Relaxed structures from a DFT study of Cr on Zr's site in ZrO2 (P21/c)

They can include metastable forms and reference structures, such as a clean host or a free molecule. Learned potentials proposed many of the starting structures, and made any amorphous part.

A periodic cell (CrO96Zr47, net moment 2 μB), relaxed in HSE06:
144
Lattice="-4.2653 -10.3944 -5.2491 4.2653 -10.3944 5.2491 -11.1837 5.1972 5.2491" pbc="T T T"
Zr -3.363 -10.171 -3.713
O -4.93 -9.049 -2.74
O -4.484 -11.725 -2.476
O -4.462 -6.513 -2.504
O -7.744 -9.478 -1.854
O -2.61 -4.287 -1.86
O -2.594 -14.7 -1.834
O -2.597 -9.49 -1.831
Zr -6.05 -10.615 -1.513
Zr -6.051 -5.41 -1.521
Zr -3.809 -13.218 -1.093
Zr -8.958 -8.013 -1.106
Zr -3.797 -8.005 -1.089
O -2.093 -17.316 -0.801
O -7.26 -12.086 -0.778
O -2.09 -12.102 -0.787
O -12.376 -6.895 -0.78
O -7.254 -6.885 -0.777
O -2.094 -6.876 -0.787
O -0.21 -19.546 -0.122
O -5.372 -14.337 -0.121
O -0.176 -14.336 -0.109
O -10.523 -9.132 -0.133
O -5.371 -9.129 -0.115
O -0.211 -9.143 -0.122
O -10.526 -3.919 -0.123
O -5.379 -3.933 -0.12
O -0.231 -3.933 -0.114
O -4.923 -11.666 0.134
O -10.055 -6.455 0.12
O -4.923 -6.465 0.136
O -3.032 -13.905 0.783
O -8.19 -8.704 0.774
O -3.034 -8.699 0.781
O -13.34 -3.495 0.789
O -8.192 -3.503 0.78
O -3.046 -3.51 0.777
Zr -1.341 -17.979 1.096
Zr -6.51 -12.785 1.104
Zr -1.344 -12.774 1.105
Zr -11.647 -7.575 1.081
Zr -6.499 -7.574 1.106
Zr -1.336 -7.568 1.093
Zr -11.636 -2.367 1.094
Zr -6.509 -2.358 1.109
Zr -1.349 -2.386 1.117
Zr -4.25 -15.381 1.521
Zr 0.907 -15.389 1.538
Zr -9.401 -10.181 1.511
Zr -4.255 -10.171 1.53
Zr 0.921 -10.193 1.494
Zr -9.397 -4.972 1.521
Zr -4.256 -4.97 1.534
Zr 0.909 -4.972 1.52
Zr -4.25 0.215 1.523
O -2.544 -16.509 1.837
O -7.704 -11.298 1.84
O -2.543 -11.295 1.837
O -12.843 -6.092 1.841
O -2.551 -6.106 1.845
O -7.722 -0.889 1.835
O -7.711 -6.118 1.868
O -2.553 -0.911 1.853
O -5.805 -14.257 2.5
O -0.669 -14.257 2.498
O -10.984 -9.068 2.492
O -5.824 -9.054 2.506
O -0.635 -9.081 2.475
O -10.963 -3.851 2.502
O -5.829 -3.861 2.512
O -0.66 -3.869 2.509
O -5.817 1.336 2.488
O -5.358 -16.923 2.737
O -10.51 -11.725 2.747
O -0.195 -11.731 2.735
O -10.517 -6.533 2.74
O -0.215 -6.549 2.744
O -10.524 -1.305 2.745
O -5.372 -1.329 2.745
O -5.371 -11.722 2.752
O -5.376 -6.517 2.786
O 1.705 -9.548 3.338
O -3.482 -14.688 3.403
O -8.597 -14.646 3.395
O -8.649 -9.483 3.39
O -3.491 -9.483 3.409
O -8.638 -4.295 3.405
O -3.475 -4.284 3.399
O -8.65 0.919 3.402
Zr -6.931 -15.805 3.718
Zr -12.082 -10.629 3.72
Zr -6.942 -10.606 3.729
Zr -1.789 -10.611 3.717
Zr -12.086 -5.417 3.72
Zr -6.942 -5.412 3.747
Zr -1.784 -5.432 3.725
Zr -12.071 -0.175 3.712
Zr -6.957 -0.217 3.701
Zr -9.83 -13.219 4.144
Zr -4.692 -13.204 4.146
Zr 0.484 -8.053 4.119
Zr -9.877 -8.028 4.108
Zr -9.844 -2.808 4.141
Zr -9.857 2.409 4.129
Zr 0.458 -13.207 4.154
Zr -4.732 -8.018 4.178
Zr -4.689 -2.827 4.16
O -8.149 -12.073 4.473
O -2.985 -12.09 4.458
O 2.167 -12.095 4.462
O -8.193 -6.887 4.488
O -3.028 -6.869 4.481
O -8.143 -1.7 4.464
O -6.333 -9.104 5.124
O -1.103 -9.129 5.103
O -6.251 -3.965 5.132
O -10.963 -11.667 5.377
O -0.659 -11.658 5.368
O -5.812 -11.634 5.369
O -10.941 -6.481 5.371
O -0.652 -6.479 5.358
O -10.942 -1.268 5.37
O -5.814 -1.276 5.369
O -10.974 3.915 5.43
O -5.949 -6.553 5.45
O -8.966 -8.697 5.992
O -3.933 -8.705 6.017
O 1.241 -8.731 5.996
O -9.05 -3.547 6.01
O -3.934 -3.516 6.031
O -9.077 1.696 6.034
Cr -7.571 -7.573 6.127
Zr -2.229 -7.573 6.337
Zr -7.366 -2.384 6.349
Zr -5.203 -10.1 6.781
Zr -5.17 -5.03 6.801
O -8.426 -6.266 7
O -8.58 -11.282 7.081
O -3.428 -6.105 7.091
O -8.582 -0.921 7.091
O -6.723 -8.949 7.739
O -6.709 -3.852 7.751
O -6.101 -6.376 8.178
Zr -7.754 -5.457 8.994

A periodic cell (CrO96Zr47, charge -1, net moment 3 μB), relaxed in HSE06:
144
Lattice="-4.2653 -10.3944 -5.2491 4.2653 -10.3944 5.2491 -11.1837 5.1972 5.2491" pbc="T T T"
Zr -3.38 -10.209 -3.747
O -4.939 -9.06 -2.742
O -4.496 -11.707 -2.459
O -4.468 -6.532 -2.504
O -2.6 -14.694 -1.836
O -7.758 -9.488 -1.833
O -2.605 -9.502 -1.835
O -2.593 -4.296 -1.845
Zr -6.057 -10.613 -1.512
Zr -6.024 -5.401 -1.527
Zr -3.813 -13.213 -1.102
Zr -8.951 -8.008 -1.097
Zr -3.801 -8.025 -1.108
O -2.1 -17.298 -0.79
O -7.265 -12.091 -0.774
O -2.102 -12.1 -0.789
O -12.387 -6.903 -0.792
O -7.243 -6.886 -0.786
O -2.1 -6.899 -0.795
O -0.237 -19.615 -0.137
O -5.38 -14.326 -0.124
O -0.223 -14.339 -0.126
O -10.511 -9.131 -0.126
O -5.377 -9.125 -0.118
O -0.237 -9.127 -0.128
O -0.225 -3.954 -0.127
O -10.526 -3.938 -0.126
O -5.351 -3.911 -0.13
O -4.932 -11.661 0.141
O -10.062 -6.462 0.121
O -4.914 -6.448 0.122
O -3.046 -13.893 0.787
O -8.19 -8.693 0.792
O -3.052 -8.689 0.791
O -13.353 -3.514 0.784
O -8.189 -3.501 0.784
O -3.018 -3.468 0.76
Zr -1.335 -18.005 1.089
Zr -6.502 -12.783 1.106
Zr -1.34 -12.775 1.1
Zr -11.641 -7.585 1.094
Zr -6.483 -7.568 1.099
Zr -1.345 -7.569 1.095
Zr -11.659 -2.383 1.085
Zr -6.48 -2.378 1.09
Zr -1.306 -2.319 1.066
Zr -4.236 -15.38 1.525
Zr 0.896 -15.376 1.523
Zr -9.398 -10.18 1.525
Zr -4.256 -10.174 1.531
Zr 0.882 -10.161 1.523
Zr -9.401 -4.979 1.525
Zr 0.902 -4.966 1.518
Zr -4.235 -4.945 1.504
Zr -4.248 0.223 1.525
O -2.528 -16.493 1.834
O -7.695 -11.294 1.842
O -2.548 -11.295 1.836
O -12.812 -6.093 1.841
O -7.694 -6.098 1.841
O -2.539 -6.076 1.821
O -7.694 -0.895 1.828
O -2.549 -0.887 1.851
O -5.813 -14.262 2.501
O -0.654 -14.248 2.495
O -10.963 -9.07 2.501
O -5.822 -9.057 2.507
O -0.686 -9.054 2.496
O -10.966 -3.863 2.498
O -5.817 -3.86 2.497
O -0.655 -3.846 2.497
O -5.82 1.341 2.498
O -5.362 -16.922 2.743
O -10.517 -11.752 2.745
O -0.215 -11.712 2.74
O -5.36 -6.524 2.748
O -0.218 -6.53 2.743
O -10.515 -1.33 2.743
O -5.367 -1.331 2.745
O -5.37 -11.732 2.756
O -10.495 -6.536 2.751
O -8.643 -14.692 3.401
O -3.478 -14.691 3.41
O -8.641 -9.501 3.42
O -3.493 -9.497 3.413
O 1.648 -9.487 3.394
O -8.635 -4.297 3.408
O -3.482 -4.28 3.396
O -8.643 0.91 3.403
Zr -6.938 -15.816 3.719
Zr -12.081 -10.626 3.72
Zr -6.947 -10.631 3.74
Zr -1.784 -10.612 3.724
Zr -12.085 -5.421 3.717
Zr -6.934 -5.421 3.725
Zr -1.78 -5.409 3.715
Zr -12.075 -0.219 3.723
Zr -6.95 -0.206 3.717
Zr 0.552 -13.151 4.143
Zr 0.468 -8.026 4.141
Zr -9.845 -2.816 4.144
Zr -9.898 -13.275 4.162
Zr -4.691 -13.216 4.151
Zr -9.837 -8.016 4.154
Zr -4.7 -8.017 4.151
Zr -4.699 -2.818 4.157
Zr -9.883 2.43 4.162
O 2.251 -12.019 4.424
O -8.154 -12.11 4.46
O -2.987 -12.091 4.461
O -8.135 -6.893 4.474
O -2.989 -6.889 4.452
O -8.14 -1.697 4.455
O -6.266 -9.134 5.135
O -1.119 -9.126 5.121
O -6.268 -3.939 5.129
O -10.959 -11.683 5.37
O -5.811 -11.666 5.373
O -0.648 -11.647 5.366
O -10.958 -6.465 5.37
O -5.808 -6.471 5.385
O -0.657 -6.456 5.369
O -10.953 -1.271 5.369
O -5.813 -1.266 5.373
O -10.801 3.791 5.528
O -3.928 -8.693 6.027
O 1.201 -8.68 6.041
O -9.092 -3.491 6.021
O -3.944 -3.506 6.04
O -9.039 1.657 6.025
O -9.088 -8.681 6.05
Zr -2.226 -7.571 6.341
Zr -7.386 -2.381 6.348
Zr -7.381 -7.561 6.384
Zr -5.135 -10.166 6.781
Zr -5.168 -4.994 6.8
O -8.579 -11.291 7.079
O -8.589 -6.067 7.082
O -3.44 -6.103 7.087
O -8.586 -0.911 7.092
O -6.708 -9.049 7.754
O -6.771 -3.884 7.751
O -6.287 -6.492 8.028
Cr -7.915 -5.32 8.737

A periodic cell (CrO96Zr47, charge -2, net moment 4 μB), relaxed in HSE06:
144
Lattice="-4.2653 -10.3944 -5.2491 4.2653 -10.3944 5.2491 -11.1837 5.1972 5.2491" pbc="T T T"
Zr -3.369 -10.168 -3.733
O -4.945 -9.07 -2.727
O -4.488 -11.73 -2.498
O -4.483 -6.55 -2.506
O -2.613 -14.684 -1.834
O -7.767 -9.509 -1.822
O -2.606 -9.499 -1.834
O -2.641 -4.363 -1.815
Zr -6.05 -10.618 -1.527
Zr -6.045 -5.416 -1.533
Zr -3.816 -13.207 -1.102
Zr -8.962 -8.015 -1.097
Zr -3.805 -8.022 -1.095
O -2.097 -17.288 -0.789
O -7.251 -12.107 -0.802
O -2.113 -12.084 -0.788
O -12.386 -6.905 -0.801
O -7.242 -6.912 -0.802
O -2.093 -6.925 -0.79
O -0.191 -19.431 -0.06
O -5.381 -14.324 -0.128
O -0.243 -14.312 -0.125
O -10.532 -9.132 -0.119
O -5.385 -9.135 -0.115
O -0.221 -9.129 -0.121
O -10.513 -3.937 -0.122
O -5.399 -3.946 -0.113
O -0.236 -3.936 -0.12
O -4.93 -11.658 0.125
O -10.063 -6.463 0.124
O -4.916 -6.469 0.112
O -3.055 -13.88 0.791
O -8.204 -8.68 0.797
O -3.055 -8.698 0.797
O -13.31 -3.52 0.782
O -8.205 -3.478 0.806
O -3.073 -3.511 0.822
Zr -1.324 -17.972 1.096
Zr -6.511 -12.784 1.095
Zr -1.335 -12.767 1.096
Zr -11.656 -7.572 1.093
Zr -6.491 -7.579 1.093
Zr -1.326 -7.595 1.104
Zr -11.641 -2.382 1.095
Zr -6.489 -2.376 1.102
Zr -1.358 -2.384 1.074
Zr -4.247 -15.369 1.523
Zr 0.906 -15.368 1.52
Zr -9.41 -10.172 1.534
Zr -4.257 -10.181 1.533
Zr -9.402 -4.978 1.527
Zr -4.256 -4.992 1.528
Zr 0.905 -4.964 1.517
Zr -4.256 0.225 1.528
Zr 0.988 -10.201 1.573
O -2.538 -16.466 1.828
O -7.691 -11.28 1.826
O -2.555 -11.295 1.837
O -12.839 -6.089 1.838
O -7.681 -6.074 1.809
O -2.539 -6.103 1.83
O -7.693 -0.879 1.825
O -2.551 -0.889 1.829
O -0.679 -14.267 2.492
O -5.808 -14.249 2.502
O -5.826 -9.059 2.503
O -0.7 -9.061 2.511
O -10.971 -9.036 2.505
O -10.968 -3.862 2.504
O -5.821 -3.864 2.504
O -0.676 -3.868 2.501
O -5.825 1.343 2.508
O -0.228 -11.744 2.744
O -10.507 -6.519 2.747
O -5.361 -6.542 2.725
O -0.206 -6.536 2.742
O -10.508 -1.34 2.749
O -5.373 -1.334 2.749
O -5.341 -16.927 2.75
O -10.507 -11.669 2.763
O -5.369 -11.727 2.752
O -8.61 -14.697 3.423
O -3.493 -14.699 3.426
O -8.644 -9.504 3.414
O -3.502 -9.512 3.423
O -8.65 -4.316 3.427
O -3.5 -4.323 3.424
O -8.658 0.909 3.414
O 1.605 -9.524 3.457
Zr -6.931 -15.812 3.715
Zr -12.084 -10.603 3.731
Zr -6.939 -10.615 3.731
Zr -1.773 -10.607 3.717
Zr -12.075 -5.412 3.733
Zr -6.93 -5.423 3.72
Zr -1.779 -5.424 3.717
Zr -12.083 -0.223 3.726
Zr -6.953 -0.211 3.721
Zr -9.854 -13.231 4.131
Zr 0.466 -8.034 4.143
Zr -9.889 2.439 4.114
Zr -4.689 -13.206 4.154
Zr 0.466 -13.219 4.156
Cr 3.165 -10.549 4.168
Zr -9.835 -8.007 4.158
Zr -4.701 -8.015 4.153
Zr -9.84 -2.819 4.16
Zr -4.698 -2.832 4.16
O -8.109 -6.936 4.409
O -2.976 -6.918 4.443
O -8.131 -1.703 4.442
O 2.144 -12.219 4.453
O -8.13 -12.097 4.456
O -2.98 -12.101 4.458
O -6.25 -9.143 5.128
O -1.116 -9.133 5.137
O -6.276 -3.934 5.113
O -5.799 -6.448 5.315
O -5.8 -11.662 5.375
O -0.659 -11.657 5.375
O -10.95 -11.629 5.371
O -10.963 -6.466 5.364
O -0.662 -6.449 5.372
O -10.953 -1.262 5.371
O -5.801 -1.261 5.374
O -10.948 3.937 5.385
O -9.085 -8.709 6.035
O -3.937 -8.678 6.044
O -3.934 -3.492 6.032
O -9.091 1.719 6.042
O 1.208 -8.673 6.065
O -9.083 -3.459 6.057
Zr -2.229 -7.563 6.347
Zr -7.368 -7.535 6.377
Zr -7.357 -2.375 6.365
Zr -5.147 -10.161 6.784
Zr -5.185 -4.998 6.812
O -8.584 -6.122 6.969
O -8.578 -11.306 7.085
O -3.38 -6.056 7.061
O -8.568 -0.874 7.082
O -6.596 -3.751 7.708
O -6.747 -9.089 7.761
O -6.081 -6.617 7.874

A periodic cell (CrO96Zr47, net moment 2 μB), relaxed in DD-r2SCAN (20.6% exact exchange):
144
Lattice="-4.2734 -10.3983 -5.2344 4.2734 -10.3983 5.2344 -11.1317 5.1992 5.2344" pbc="T T T"
Zr -3.373 -10.179 -3.701
O -4.937 -9.05 -2.724
O -4.476 -11.73 -2.474
O -4.456 -6.517 -2.5
O -2.614 -14.726 -1.807
O -7.748 -9.501 -1.826
O -2.617 -9.515 -1.804
O -2.628 -4.307 -1.834
Zr -6.04 -10.612 -1.506
Zr -6.042 -5.406 -1.515
Zr -3.806 -13.216 -1.088
Zr -8.942 -8.009 -1.1
Zr -3.795 -8.002 -1.084
O -2.076 -17.343 -0.816
O -7.23 -12.11 -0.792
O -2.072 -12.128 -0.802
O -12.332 -6.919 -0.796
O -7.223 -6.909 -0.791
O -2.078 -6.899 -0.802
O -0.22 -19.554 -0.114
O -5.367 -14.343 -0.113
O -0.185 -14.34 -0.099
O -10.505 -9.135 -0.125
O -5.367 -9.132 -0.105
O -0.219 -9.148 -0.113
O -10.506 -3.919 -0.115
O -5.376 -3.934 -0.111
O -0.242 -3.936 -0.107
O -4.904 -11.667 0.13
O -10.024 -6.452 0.116
O -4.905 -6.464 0.132
O -3.04 -13.886 0.802
O -8.185 -8.683 0.794
O -3.041 -8.68 0.8
O -13.319 -3.471 0.809
O -8.187 -3.479 0.8
O -3.054 -3.489 0.797
Zr -1.334 -17.991 1.095
Zr -6.489 -12.793 1.103
Zr -1.336 -12.782 1.105
Zr -11.612 -7.581 1.08
Zr -6.478 -7.58 1.105
Zr -1.328 -7.577 1.092
Zr -11.601 -2.371 1.093
Zr -6.488 -2.363 1.108
Zr -1.343 -2.39 1.117
Zr -4.236 -15.39 1.518
Zr 0.904 -15.401 1.536
Zr -9.374 -10.188 1.509
Zr -4.242 -10.178 1.529
Zr 0.929 -10.205 1.493
Zr -9.369 -4.977 1.518
Zr -4.243 -4.977 1.533
Zr 0.907 -4.979 1.517
Zr -4.236 0.212 1.522
O -2.516 -16.492 1.815
O -7.661 -11.277 1.818
O -2.516 -11.276 1.815
O -12.786 -6.069 1.818
O -7.669 -6.096 1.846
O -2.523 -6.086 1.823
O -7.682 -0.866 1.814
O -2.527 -0.889 1.834
O -5.789 -14.259 2.5
O -0.668 -14.26 2.499
O -10.954 -9.068 2.493
O -5.809 -9.053 2.511
O -0.631 -9.083 2.476
O -5.813 -3.859 2.513
O -0.659 -3.867 2.51
O -10.934 -3.849 2.502
O -5.802 1.34 2.489
O -5.327 -16.931 2.725
O -10.466 -11.73 2.736
O -5.342 -11.726 2.74
O -0.181 -11.737 2.724
O -0.199 -6.552 2.732
O -10.473 -6.536 2.727
O -10.481 -1.305 2.733
O -5.343 -1.33 2.734
O -5.347 -6.519 2.774
O 1.699 -9.566 3.347
O -8.576 -14.669 3.406
O -3.479 -14.713 3.415
O -8.632 -9.507 3.402
O -3.487 -9.505 3.421
O -8.622 -4.319 3.418
O -3.471 -4.306 3.411
O -8.638 0.896 3.415
Zr -6.898 -15.804 3.709
Zr -12.035 -10.625 3.712
Zr -6.912 -10.601 3.721
Zr -1.772 -10.607 3.708
Zr -12.038 -5.412 3.712
Zr -6.912 -5.41 3.741
Zr -1.766 -5.427 3.716
Zr -12.026 -0.168 3.704
Zr -6.926 -0.21 3.694
Zr -9.791 -13.218 4.134
Zr -4.667 -13.201 4.136
Zr 0.467 -13.206 4.145
Zr -9.837 -8.022 4.098
Zr 0.495 -8.049 4.11
Zr -9.805 -2.803 4.131
Zr -4.665 -2.821 4.149
Zr -9.819 2.418 4.119
Zr -4.708 -8.01 4.171
O -8.096 -12.097 4.444
O -2.946 -12.115 4.429
O 2.186 -12.116 4.439
O -8.089 -1.722 4.434
O -8.136 -6.914 4.461
O -2.988 -6.892 4.451
O -6.316 -9.097 5.124
O -1.09 -9.132 5.097
O -6.224 -3.966 5.125
O -0.633 -11.658 5.35
O -5.771 -11.628 5.349
O -0.623 -6.478 5.338
O -5.773 -1.272 5.35
O -10.907 -11.668 5.358
O -5.899 -6.551 5.432
O -10.882 -6.482 5.353
O -10.886 -1.266 5.351
O -10.918 3.919 5.41
O -8.93 -8.686 5.994
O -3.916 -8.686 6.021
O 1.243 -8.712 5.999
O -9.017 -3.527 6.013
O -3.919 -3.493 6.034
O -9.049 1.722 6.04
Cr -7.52 -7.595 6.113
Zr -2.198 -7.58 6.321
Zr -7.322 -2.389 6.334
Zr -5.166 -10.107 6.764
Zr -5.131 -5.035 6.78
O -8.516 -11.262 7.045
O -8.366 -6.254 6.968
O -3.376 -6.083 7.053
O -8.517 -0.897 7.055
O -6.689 -8.941 7.718
O -6.669 -3.852 7.736
O -6.05 -6.381 8.147
Zr -7.7 -5.458 8.966

A periodic cell (CrO96Zr47, charge -1, net moment 3 μB), relaxed in DD-r2SCAN (20.6% exact exchange):
144
Lattice="-4.2734 -10.3983 -5.2344 4.2734 -10.3983 5.2344 -11.1317 5.1992 5.2344" pbc="T T T"
Zr -3.389 -10.219 -3.735
O -4.946 -9.064 -2.726
O -4.488 -11.716 -2.458
O -4.459 -6.538 -2.501
O -2.619 -14.724 -1.808
O -7.762 -9.516 -1.807
O -2.624 -9.53 -1.808
O -2.611 -4.32 -1.818
Zr -6.046 -10.615 -1.505
Zr -6.014 -5.401 -1.522
Zr -3.81 -13.214 -1.096
Zr -8.933 -8.008 -1.093
Zr -3.799 -8.024 -1.103
O -2.082 -17.329 -0.805
O -7.233 -12.119 -0.787
O -2.084 -12.129 -0.805
O -12.341 -6.93 -0.808
O -7.211 -6.914 -0.801
O -2.083 -6.926 -0.81
O -0.248 -19.627 -0.131
O -5.374 -14.335 -0.116
O -0.233 -14.347 -0.117
O -10.491 -9.138 -0.118
O -5.371 -9.133 -0.109
O -0.246 -9.134 -0.119
O -0.234 -3.957 -0.118
O -10.506 -3.942 -0.117
O -5.346 -3.916 -0.122
O -4.912 -11.666 0.136
O -10.028 -6.463 0.116
O -4.895 -6.451 0.117
O -3.052 -13.876 0.807
O -8.182 -8.676 0.812
O -3.059 -8.671 0.811
O -13.334 -3.491 0.805
O -8.181 -3.482 0.803
O -3.024 -3.451 0.776
Zr -1.327 -18.02 1.086
Zr -6.481 -12.795 1.106
Zr -1.332 -12.786 1.099
Zr -11.605 -7.593 1.093
Zr -6.462 -7.577 1.098
Zr -1.337 -7.579 1.094
Zr -11.623 -2.39 1.085
Zr -6.458 -2.386 1.088
Zr -1.299 -2.326 1.065
Zr -4.221 -15.393 1.522
Zr 0.896 -15.389 1.52
Zr -9.37 -10.19 1.523
Zr -4.242 -10.185 1.529
Zr 0.884 -10.171 1.521
Zr -9.372 -4.987 1.522
Zr -4.221 -4.955 1.502
Zr 0.901 -4.975 1.516
Zr -4.233 0.216 1.523
O -2.5 -16.48 1.811
O -7.652 -11.277 1.82
O -2.52 -11.277 1.813
O -12.756 -6.073 1.817
O -7.651 -6.079 1.819
O -2.51 -6.058 1.799
O -7.65 -0.875 1.804
O -2.523 -0.871 1.832
O -5.795 -14.268 2.502
O -0.652 -14.253 2.496
O -10.932 -9.072 2.503
O -5.806 -9.06 2.508
O -0.683 -9.058 2.498
O -10.935 -3.863 2.499
O -5.8 -3.862 2.499
O -0.653 -3.847 2.498
O -5.803 1.342 2.499
O -5.331 -16.933 2.731
O -10.471 -11.759 2.733
O -5.339 -11.74 2.744
O -0.199 -11.721 2.728
O -10.451 -6.542 2.739
O -5.329 -6.53 2.736
O -0.202 -6.537 2.731
O -10.47 -1.334 2.731
O -5.336 -1.336 2.733
O -8.621 -14.72 3.414
O -3.473 -14.722 3.422
O -8.623 -9.528 3.432
O -3.489 -9.524 3.425
O 1.644 -9.51 3.402
O -8.616 -4.323 3.419
O -3.476 -4.305 3.406
O -8.624 0.886 3.414
Zr -6.904 -15.819 3.711
Zr -12.034 -10.626 3.712
Zr -6.914 -10.631 3.731
Zr -1.765 -10.613 3.715
Zr -12.038 -5.419 3.708
Zr -6.901 -5.419 3.717
Zr -1.761 -5.408 3.706
Zr -12.027 -0.215 3.715
Zr -6.916 -0.203 3.709
Zr -4.665 -13.218 4.141
Zr 0.562 -13.153 4.133
Zr -9.797 -8.014 4.145
Zr -4.675 -8.016 4.142
Zr 0.481 -8.027 4.131
Zr -9.804 -2.814 4.133
Zr -4.673 -2.816 4.147
Zr -9.857 -13.275 4.15
Zr -9.84 2.433 4.15
O -8.1 -12.138 4.43
O -2.948 -12.121 4.43
O 2.271 -12.04 4.398
O -8.081 -6.919 4.445
O -2.95 -6.915 4.422
O -8.085 -1.722 4.424
O -6.239 -9.14 5.129
O -1.105 -9.133 5.114
O -6.24 -3.944 5.122
O -0.622 -11.652 5.347
O -0.63 -6.458 5.349
O -10.896 -1.27 5.349
O -10.902 -11.685 5.351
O -5.769 -11.67 5.354
O -10.901 -6.466 5.351
O -5.766 -6.473 5.366
O -5.771 -1.266 5.354
O -10.75 3.799 5.502
O -3.912 -8.675 6.031
O 1.203 -8.665 6.045
O -9.061 -3.472 6.024
O -3.928 -3.486 6.045
O -9.007 1.676 6.03
O -9.058 -8.662 6.055
Zr -2.195 -7.58 6.325
Zr -7.341 -2.389 6.333
Zr -7.337 -7.57 6.369
Zr -5.098 -10.177 6.763
Zr -5.131 -5.002 6.785
O -8.512 -11.273 7.041
O -8.522 -6.049 7.048
O -3.39 -6.085 7.051
O -8.52 -0.891 7.056
O -6.668 -9.051 7.741
O -6.73 -3.883 7.739
O -6.235 -6.496 8.004
Cr -7.858 -5.322 8.72

A periodic cell (CrO96Zr47, charge -2, net moment 4 μB), relaxed in DD-r2SCAN (20.6% exact exchange):
144
Lattice="-4.2734 -10.3983 -5.2344 4.2734 -10.3983 5.2344 -11.1317 5.1992 5.2344" pbc="T T T"
Zr -3.376 -10.177 -3.725
O -4.949 -9.07 -2.714
O -4.477 -11.734 -2.499
O -4.472 -6.554 -2.506
O -2.631 -14.715 -1.807
O -7.769 -9.536 -1.796
O -2.624 -9.529 -1.807
O -2.66 -4.39 -1.786
Zr -6.038 -10.617 -1.523
Zr -6.031 -5.412 -1.528
Zr -3.811 -13.206 -1.099
Zr -8.942 -8.012 -1.093
Zr -3.8 -8.02 -1.092
O -2.076 -17.318 -0.808
O -7.216 -12.136 -0.82
O -2.091 -12.114 -0.807
O -2.071 -6.954 -0.811
O -12.335 -6.933 -0.818
O -7.207 -6.938 -0.82
O -0.197 -19.445 -0.055
O -5.373 -14.331 -0.121
O -0.249 -14.321 -0.117
O -10.508 -9.137 -0.112
O -5.378 -9.14 -0.108
O -0.227 -9.136 -0.113
O -10.491 -3.94 -0.115
O -5.389 -3.948 -0.106
O -0.241 -3.942 -0.112
O -4.908 -11.66 0.117
O -10.026 -6.462 0.117
O -4.895 -6.468 0.107
O -3.061 -13.86 0.81
O -8.195 -8.657 0.817
O -3.062 -8.675 0.817
O -13.287 -3.494 0.804
O -8.195 -3.454 0.825
O -3.079 -3.479 0.841
Zr -1.316 -17.985 1.093
Zr -6.487 -12.794 1.093
Zr -1.325 -12.776 1.094
Zr -11.616 -7.579 1.091
Zr -6.467 -7.585 1.092
Zr -1.318 -7.602 1.101
Zr -11.601 -2.387 1.092
Zr -6.464 -2.381 1.099
Zr -1.346 -2.386 1.068
Zr -4.23 -15.38 1.519
Zr 0.907 -15.379 1.518
Zr -9.378 -10.181 1.529
Zr -4.24 -10.189 1.529
Zr -9.37 -4.984 1.523
Zr -4.238 -4.995 1.523
Zr 0.906 -4.971 1.514
Zr -4.239 0.221 1.523
Zr 0.989 -10.206 1.565
O -2.506 -16.448 1.803
O -7.644 -11.259 1.8
O -2.523 -11.274 1.811
O -12.776 -6.066 1.812
O -7.633 -6.05 1.784
O -2.507 -6.078 1.802
O -7.645 -0.855 1.799
O -2.519 -0.864 1.803
O -5.789 -14.253 2.501
O -0.674 -14.268 2.493
O -5.807 -9.059 2.504
O -0.697 -9.06 2.51
O -10.937 -9.038 2.506
O -10.933 -3.861 2.504
O -5.802 -3.863 2.505
O -0.672 -3.864 2.499
O -5.805 1.346 2.507
O -5.31 -16.935 2.735
O -10.46 -11.679 2.748
O -5.336 -11.734 2.738
O -0.207 -11.747 2.729
O -10.459 -6.524 2.733
O -5.328 -6.545 2.713
O -0.188 -6.539 2.727
O -10.46 -1.341 2.735
O -5.338 -1.336 2.735
O -8.592 -14.726 3.436
O -3.487 -14.729 3.438
O -8.625 -9.534 3.428
O -3.496 -9.539 3.434
O -8.629 -4.343 3.441
O -3.493 -4.347 3.434
O -8.635 0.885 3.426
O 1.598 -9.547 3.459
Zr -6.896 -15.812 3.705
Zr -12.033 -10.602 3.72
Zr -6.904 -10.614 3.721
Zr -1.753 -10.605 3.707
Zr -12.025 -5.409 3.722
Zr -6.896 -5.42 3.712
Zr -1.758 -5.419 3.707
Zr -12.034 -0.217 3.717
Zr -6.916 -0.207 3.711
Zr -9.815 -13.231 4.123
Zr -4.661 -13.206 4.142
Zr 0.483 -13.214 4.143
Cr 3.187 -10.558 4.124
Zr -9.791 -8.004 4.146
Zr -4.673 -8.012 4.142
Zr 0.482 -8.034 4.13
Zr -9.797 -2.814 4.148
Zr -4.67 -2.828 4.149
Zr -9.844 2.442 4.107
O 2.181 -12.245 4.412
O -8.071 -12.126 4.423
O -2.936 -12.13 4.424
O -8.047 -6.969 4.372
O -2.933 -6.943 4.41
O -8.071 -1.729 4.408
O -6.221 -9.147 5.122
O -1.1 -9.138 5.129
O -6.246 -3.937 5.109
O -10.89 -11.632 5.35
O -10.903 -6.466 5.343
O -5.755 -6.449 5.3
O -10.894 -1.26 5.349
O -5.754 -11.662 5.354
O -0.628 -11.659 5.352
O -0.632 -6.449 5.35
O -5.756 -1.259 5.353
O -10.884 3.94 5.362
O -9.055 -8.682 6.045
O -3.919 -8.658 6.046
O -3.917 -3.471 6.037
O -9.058 1.743 6.048
O 1.211 -8.653 6.066
O -9.056 -3.429 6.06
Zr -2.198 -7.569 6.33
Zr -7.313 -2.383 6.349
Zr -7.32 -7.544 6.36
Zr -5.106 -10.17 6.765
Zr -5.15 -5.003 6.797
O -8.503 -6.083 6.916
O -8.508 -11.282 7.044
O -3.333 -6.037 7.024
O -8.499 -0.849 7.041
O -6.702 -9.088 7.746
O -6.564 -3.756 7.7
O -6.037 -6.619 7.857
